Relaxed structures from a DFT study of CH3CH2CH2C adsorbed on N/Ti-terminated TiN(100)

They can include metastable forms and reference structures, such as a clean host or a free molecule. Learned potentials proposed many of the starting structures, and made any amorphous part.

A slab (C4H7N48Ti48), relaxed in rev-vdW-DF2 with the first 48 atoms held:
107
Lattice="10.7848 0 0 -4.148 9.9552 0 0 0 25" pbc="T T F"
N 0.01 0 6
Ti 2.084 0.415 6
N 4.158 0.83 6
Ti 6.232 1.244 6
N 8.306 1.659 6
Ti -0.405 2.074 6
N 1.669 2.489 6
Ti 3.743 2.904 6
N 5.817 3.318 6
Ti 7.891 3.733 6
N -0.82 4.148 6
Ti 1.254 4.563 6
N 3.328 4.978 6
Ti 5.402 5.392 6
N 7.476 5.807 6
Ti -1.234 6.222 6
N 0.84 6.637 6
Ti 2.914 7.052 6
N 4.988 7.466 6
Ti 7.062 7.881 6
N -1.649 8.296 6
Ti 0.425 8.711 6
N 2.499 9.126 6
Ti 4.573 9.54 6
Ti 0.01 0 8.115
N 2.084 0.415 8.115
Ti 4.158 0.83 8.115
N 6.232 1.244 8.115
Ti 8.306 1.659 8.115
N -0.405 2.074 8.115
Ti 1.669 2.489 8.115
N 3.743 2.904 8.115
Ti 5.817 3.318 8.115
N 7.891 3.733 8.115
Ti -0.82 4.148 8.115
N 1.254 4.563 8.115
Ti 3.328 4.978 8.115
N 5.402 5.392 8.115
Ti 7.476 5.807 8.115
N -1.234 6.222 8.115
Ti 0.84 6.637 8.115
N 2.914 7.052 8.115
Ti 4.988 7.466 8.115
N 7.062 7.881 8.115
Ti -1.649 8.296 8.115
N 0.425 8.711 8.115
Ti 2.499 9.126 8.115
N 4.573 9.54 8.115
Ti 2.084 0.421 10.205
N 4.153 0.835 10.242
Ti 6.219 1.24 10.21
N 8.3 1.654 10.236
Ti -0.398 2.085 10.209
Ti 3.724 2.904 10.229
N 5.815 3.317 10.241
Ti 7.897 3.736 10.205
N 3.329 4.98 10.24
Ti 5.411 5.4 10.223
N 7.483 5.804 10.243
Ti -1.226 6.203 10.228
N 0.841 6.639 10.241
Ti 2.915 7.054 10.228
N 4.993 7.467 10.235
Ti 7.062 7.867 10.21
N -1.649 8.294 10.241
Ti 0.429 8.722 10.222
N 2.498 9.131 10.235
Ti 4.565 9.529 10.205
N -4.141 9.948 10.235
N 1.668 2.488 10.269
N -0.819 4.147 10.271
Ti 1.238 4.536 10.276
Ti 4.16 0.828 12.24
Ti 8.295 1.637 12.22
Ti 5.826 3.304 12.231
Ti 3.441 5.02 12.22
Ti 7.474 5.809 12.24
Ti 0.836 6.757 12.22
Ti 4.998 7.482 12.23
Ti -1.665 8.298 12.23
Ti 2.509 9.142 12.231
Ti 6.633 9.936 12.217
N -0.449 2.005 12.304
Ti 1.651 2.431 12.335
Ti -0.871 4.11 12.339
N 2.073 0.414 12.392
N 6.226 1.249 12.385
N 3.741 2.918 12.395
N 7.896 3.723 12.397
N 1.297 4.622 12.368
N 5.427 5.394 12.399
N -1.22 6.226 12.392
N 2.919 7.06 12.391
N 7.068 7.877 12.385
N 0.417 8.733 12.399
N 4.569 9.535 12.378
C 0.896 4.04 13.582
C 1.344 4.629 14.902
H 2.454 4.595 14.998
H 1.066 5.704 14.975
H 0.765 1.876 15.264
H -0.362 3.97 16.038
C 1.138 2.414 16.15
C 0.737 3.887 16.098
H 2.235 2.303 16.171
H 0.732 1.918 17.044
H 1.044 4.391 17.028

A slab (C4H7N48Ti48), relaxed in rev-vdW-DF2 with the first 48 atoms held:
107
Lattice="10.7848 0 0 -4.148 9.9552 0 0 0 25" pbc="T T F"
N 0.01 0 6
Ti 2.084 0.415 6
N 4.158 0.83 6
Ti 6.232 1.244 6
N 8.306 1.659 6
Ti -0.405 2.074 6
N 1.669 2.489 6
Ti 3.743 2.904 6
N 5.817 3.318 6
Ti 7.891 3.733 6
N -0.82 4.148 6
Ti 1.254 4.563 6
N 3.328 4.978 6
Ti 5.402 5.392 6
N 7.476 5.807 6
Ti -1.234 6.222 6
N 0.84 6.637 6
Ti 2.914 7.052 6
N 4.988 7.466 6
Ti 7.062 7.881 6
N -1.649 8.296 6
Ti 0.425 8.711 6
N 2.499 9.126 6
Ti 4.573 9.54 6
Ti 0.01 0 8.115
N 2.084 0.415 8.115
Ti 4.158 0.83 8.115
N 6.232 1.244 8.115
Ti 8.306 1.659 8.115
N -0.405 2.074 8.115
Ti 1.669 2.489 8.115
N 3.743 2.904 8.115
Ti 5.817 3.318 8.115
N 7.891 3.733 8.115
Ti -0.82 4.148 8.115
N 1.254 4.563 8.115
Ti 3.328 4.978 8.115
N 5.402 5.392 8.115
Ti 7.476 5.807 8.115
N -1.234 6.222 8.115
Ti 0.84 6.637 8.115
N 2.914 7.052 8.115
Ti 4.988 7.466 8.115
N 7.062 7.881 8.115
Ti -1.649 8.296 8.115
N 0.425 8.711 8.115
Ti 2.499 9.126 8.115
N 4.573 9.54 8.115
N 0.006 0 10.236
Ti 2.077 0.42 10.208
N 4.154 0.83 10.236
Ti 6.231 1.236 10.204
N 8.306 1.658 10.245
Ti -0.405 2.076 10.213
N 1.667 2.492 10.236
Ti 3.744 2.909 10.216
N 5.822 3.314 10.238
Ti 7.896 3.732 10.217
N -0.819 4.149 10.245
Ti 1.254 4.578 10.229
N 3.331 4.98 10.238
Ti 5.402 5.399 10.231
N 7.483 5.806 10.239
Ti -1.23 6.224 10.204
N 4.984 7.463 10.237
Ti 7.052 7.877 10.219
N -1.652 8.3 10.235
Ti 0.438 8.704 10.209
Ti 4.558 9.53 10.232
N 0.839 6.64 10.271
Ti 2.895 7.065 10.282
N 2.496 9.125 10.274
Ti 0.013 0.018 12.228
Ti 4.136 0.842 12.222
Ti 8.315 1.661 12.237
Ti 1.654 2.479 12.229
Ti 5.839 3.311 12.229
Ti -0.816 4.141 12.239
Ti 3.364 4.867 12.218
Ti 7.49 5.79 12.23
Ti 5.097 7.477 12.233
Ti -1.673 8.31 12.22
Ti 0.783 6.65 12.337
N 0.36 8.753 12.299
Ti 2.469 9.177 12.347
N 2.075 0.42 12.374
N 6.232 1.239 12.396
N -0.406 2.075 12.389
N 3.747 2.888 12.397
N 7.897 3.729 12.386
N 1.266 4.564 12.395
N 5.412 5.379 12.385
N -1.23 6.224 12.394
N 2.966 7.01 12.38
N 7.077 7.884 12.398
N 4.574 9.536 12.386
C 2.379 7.418 13.6
H 5.093 7.116 14.483
H 3.011 5.805 14.918
C 2.963 6.92 14.902
C 4.359 7.464 15.246
H 4.341 8.566 15.198
H 2.271 7.189 15.719
H 4.933 5.888 16.64
C 4.876 6.987 16.602
H 5.878 7.386 16.816
H 4.203 7.315 17.408

A slab (C4H7N48Ti48), relaxed in rev-vdW-DF2 with the first 48 atoms held:
107
Lattice="10.7848 0 0 -4.148 9.9552 0 0 0 25" pbc="T T F"
N 0.01 0 6
Ti 2.084 0.415 6
N 4.158 0.83 6
Ti 6.232 1.244 6
N 8.306 1.659 6
Ti -0.405 2.074 6
N 1.669 2.489 6
Ti 3.743 2.904 6
N 5.817 3.318 6
Ti 7.891 3.733 6
N -0.82 4.148 6
Ti 1.254 4.563 6
N 3.328 4.978 6
Ti 5.402 5.392 6
N 7.476 5.807 6
Ti -1.234 6.222 6
N 0.84 6.637 6
Ti 2.914 7.052 6
N 4.988 7.466 6
Ti 7.062 7.881 6
N -1.649 8.296 6
Ti 0.425 8.711 6
N 2.499 9.126 6
Ti 4.573 9.54 6
Ti 0.01 0 8.115
N 2.084 0.415 8.115
Ti 4.158 0.83 8.115
N 6.232 1.244 8.115
Ti 8.306 1.659 8.115
N -0.405 2.074 8.115
Ti 1.669 2.489 8.115
N 3.743 2.904 8.115
Ti 5.817 3.318 8.115
N 7.891 3.733 8.115
Ti -0.82 4.148 8.115
N 1.254 4.563 8.115
Ti 3.328 4.978 8.115
N 5.402 5.392 8.115
Ti 7.476 5.807 8.115
N -1.234 6.222 8.115
Ti 0.84 6.637 8.115
N 2.914 7.052 8.115
Ti 4.988 7.466 8.115
N 7.062 7.881 8.115
Ti -1.649 8.296 8.115
N 0.425 8.711 8.115
Ti 2.499 9.126 8.115
N 4.573 9.54 8.115
Ti 2.084 0.423 10.205
N 4.153 0.835 10.243
Ti 6.219 1.241 10.207
N 8.301 1.653 10.233
Ti -0.396 2.083 10.209
Ti 3.721 2.91 10.234
N 5.815 3.318 10.238
Ti 7.896 3.735 10.205
N 3.327 4.98 10.245
Ti 5.406 5.399 10.223
N 7.483 5.805 10.241
Ti -1.224 6.207 10.228
N 0.841 6.637 10.238
Ti 2.915 7.047 10.233
N 4.992 7.467 10.235
Ti 7.064 7.869 10.209
N -1.65 8.295 10.239
Ti 0.428 8.717 10.223
N 2.498 9.13 10.236
Ti 4.565 9.53 10.204
N -4.141 9.948 10.236
N 1.668 2.491 10.28
N -0.819 4.147 10.262
Ti 1.24 4.545 10.287
Ti 4.162 0.828 12.238
Ti 8.293 1.639 12.216
Ti 5.832 3.304 12.224
Ti 3.439 5.019 12.244
Ti 7.476 5.809 12.235
Ti 0.83 6.76 12.219
Ti 4.998 7.482 12.229
Ti -1.668 8.301 12.23
Ti 2.509 9.142 12.229
Ti 6.629 9.938 12.22
N -0.451 2.007 12.305
Ti -0.863 4.104 12.312
N 2.071 0.418 12.399
N 6.227 1.249 12.384
Ti 1.649 2.422 12.356
N 3.745 2.909 12.376
N 7.895 3.724 12.391
N 1.279 4.64 12.389
N 5.428 5.394 12.39
N -1.223 6.227 12.392
N 2.919 7.066 12.392
N 7.067 7.877 12.385
N 0.415 8.737 12.402
N 4.569 9.535 12.377
C 0.942 4.014 13.6
H 3.768 4.207 14.474
H 0.981 5.865 14.746
C 0.966 4.763 14.919
H 3.495 5.898 15.046
C 3.487 4.834 15.341
H 0.02 4.568 15.454
C 2.122 4.417 15.875
H 2.109 3.33 16.063
H 4.288 4.689 16.081
H 1.937 4.911 16.844

A slab (C4H7N48Ti48), relaxed in rev-vdW-DF2 with the first 48 atoms held:
107
Lattice="10.7848 0 0 -4.148 9.9552 0 0 0 25" pbc="T T F"
N 0.01 0 6
Ti 2.084 0.415 6
N 4.158 0.83 6
Ti 6.232 1.244 6
N 8.306 1.659 6
Ti -0.405 2.074 6
N 1.669 2.489 6
Ti 3.743 2.904 6
N 5.817 3.318 6
Ti 7.891 3.733 6
N -0.82 4.148 6
Ti 1.254 4.563 6
N 3.328 4.978 6
Ti 5.402 5.392 6
N 7.476 5.807 6
Ti -1.234 6.222 6
N 0.84 6.637 6
Ti 2.914 7.052 6
N 4.988 7.466 6
Ti 7.062 7.881 6
N -1.649 8.296 6
Ti 0.425 8.711 6
N 2.499 9.126 6
Ti 4.573 9.54 6
Ti 0.01 0 8.115
N 2.084 0.415 8.115
Ti 4.158 0.83 8.115
N 6.232 1.244 8.115
Ti 8.306 1.659 8.115
N -0.405 2.074 8.115
Ti 1.669 2.489 8.115
N 3.743 2.904 8.115
Ti 5.817 3.318 8.115
N 7.891 3.733 8.115
Ti -0.82 4.148 8.115
N 1.254 4.563 8.115
Ti 3.328 4.978 8.115
N 5.402 5.392 8.115
Ti 7.476 5.807 8.115
N -1.234 6.222 8.115
Ti 0.84 6.637 8.115
N 2.914 7.052 8.115
Ti 4.988 7.466 8.115
N 7.062 7.881 8.115
Ti -1.649 8.296 8.115
N 0.425 8.711 8.115
Ti 2.499 9.126 8.115
N 4.573 9.54 8.115
N 0.012 0.004 10.239
Ti 2.08 0.414 10.23
N 4.165 0.827 10.238
Ti 6.239 1.248 10.204
N 1.669 2.485 10.237
Ti 3.738 2.901 10.217
N 5.815 3.322 10.236
Ti 7.902 3.724 10.209
Ti 1.241 4.557 10.229
N 3.325 4.978 10.236
Ti 5.395 5.397 10.208
N 7.472 5.808 10.235
Ti -1.235 6.217 10.205
N 0.839 6.636 10.245
Ti 2.913 7.051 10.213
N 4.986 7.47 10.236
Ti 7.062 7.89 10.217
N -1.645 8.291 10.239
Ti 0.428 8.707 10.218
N 2.5 9.126 10.244
Ti 4.576 9.557 10.23
N 8.306 1.663 10.275
Ti -0.422 2.087 10.279
N -0.823 4.148 10.271
Ti 4.174 0.812 12.229
Ti 1.786 2.497 12.219
Ti 5.797 3.334 12.222
Ti 3.332 4.995 12.229
Ti 7.455 5.824 12.22
Ti 0.846 6.636 12.239
Ti 4.973 7.457 12.228
Ti -1.628 8.291 12.231
Ti 2.502 9.117 12.236
Ti -4.105 9.853 12.23
Ti 8.247 1.67 12.348
N 7.828 3.777 12.301
Ti -0.855 4.191 12.336
N 2.098 0.41 12.386
N 6.238 1.247 12.397
N -0.343 2.044 12.376
N 3.76 2.906 12.398
N 1.258 4.552 12.396
N 5.394 5.399 12.375
N -1.234 6.216 12.394
N 2.912 7.052 12.389
N 7.065 7.868 12.398
N 0.431 8.706 12.386
N 4.58 9.541 12.381
C -0.951 2.409 13.6
H -4.052 9.92 14.585
H 0.849 2.418 14.811
C -0.221 2.113 14.892
H 8.387 0.327 15.046
C -0.272 0.652 15.381
H -0.641 2.752 15.688
C 9.131 0.208 15.847
H 0.458 0.522 16.2
H 4.983 9.107 16.156
H 8.803 0.813 16.706

A slab (C4H7N48Ti48), relaxed in rev-vdW-DF2 with the first 48 atoms held:
107
Lattice="10.7848 0 0 -4.148 9.9552 0 0 0 25" pbc="T T F"
N 0.01 0 6
Ti 2.084 0.415 6
N 4.158 0.83 6
Ti 6.232 1.244 6
N 8.306 1.659 6
Ti -0.405 2.074 6
N 1.669 2.489 6
Ti 3.743 2.904 6
N 5.817 3.318 6
Ti 7.891 3.733 6
N -0.82 4.148 6
Ti 1.254 4.563 6
N 3.328 4.978 6
Ti 5.402 5.392 6
N 7.476 5.807 6
Ti -1.234 6.222 6
N 0.84 6.637 6
Ti 2.914 7.052 6
N 4.988 7.466 6
Ti 7.062 7.881 6
N -1.649 8.296 6
Ti 0.425 8.711 6
N 2.499 9.126 6
Ti 4.573 9.54 6
Ti 0.01 0 8.115
N 2.084 0.415 8.115
Ti 4.158 0.83 8.115
N 6.232 1.244 8.115
Ti 8.306 1.659 8.115
N -0.405 2.074 8.115
Ti 1.669 2.489 8.115
N 3.743 2.904 8.115
Ti 5.817 3.318 8.115
N 7.891 3.733 8.115
Ti -0.82 4.148 8.115
N 1.254 4.563 8.115
Ti 3.328 4.978 8.115
N 5.402 5.392 8.115
Ti 7.476 5.807 8.115
N -1.234 6.222 8.115
Ti 0.84 6.637 8.115
N 2.914 7.052 8.115
Ti 4.988 7.466 8.115
N 7.062 7.881 8.115
Ti -1.649 8.296 8.115
N 0.425 8.711 8.115
Ti 2.499 9.126 8.115
N 4.573 9.54 8.115
N 0.008 0.003 10.236
Ti 2.084 0.42 10.216
N 4.163 0.825 10.238
Ti 6.237 1.243 10.218
N 8.307 1.66 10.245
Ti -0.405 2.089 10.229
N 1.672 2.491 10.238
Ti 3.743 2.91 10.231
N 5.823 3.317 10.239
Ti 7.895 3.736 10.204
N 3.325 4.974 10.238
Ti 5.393 5.388 10.219
N 7.474 5.811 10.235
Ti -1.221 6.216 10.209
Ti 2.899 7.041 10.232
N 4.983 7.467 10.236
Ti 7.054 7.887 10.208
N -1.654 8.296 10.236
Ti 0.423 8.703 10.204
N 2.498 9.124 10.245
Ti 4.573 9.542 10.213
N -0.82 4.151 10.271
Ti 1.236 4.575 10.281
N 0.837 6.636 10.274
Ti 4.18 0.822 12.229
Ti 8.309 1.653 12.239
Ti 1.705 2.378 12.218
Ti 5.831 3.3 12.23
Ti 3.437 4.988 12.233
Ti 7.452 5.822 12.22
Ti 4.991 7.484 12.228
Ti -1.672 8.309 12.222
Ti 2.507 9.127 12.237
Ti 6.632 9.946 12.229
Ti -0.876 4.162 12.337
N -1.299 6.264 12.3
Ti 0.809 6.689 12.347
N 2.087 0.399 12.397
N 6.238 1.24 12.386
N -0.394 2.075 12.396
N 3.753 2.89 12.385
N 7.896 3.735 12.394
N 1.306 4.52 12.379
N 5.418 5.395 12.398
N 2.915 7.047 12.386
N 7.052 7.887 12.375
N 0.425 8.705 12.396
N 4.572 9.542 12.389
C 0.721 4.93 13.599
H 3.432 4.63 14.494
H 1.346 3.312 14.915
C 1.3 4.427 14.902
H 2.675 6.072 15.215
C 2.693 4.971 15.257
H 0.604 4.694 15.716
H 3.259 3.385 16.641
C 3.202 4.484 16.612
H 4.204 4.881 16.833
H 2.526 4.806 17.418
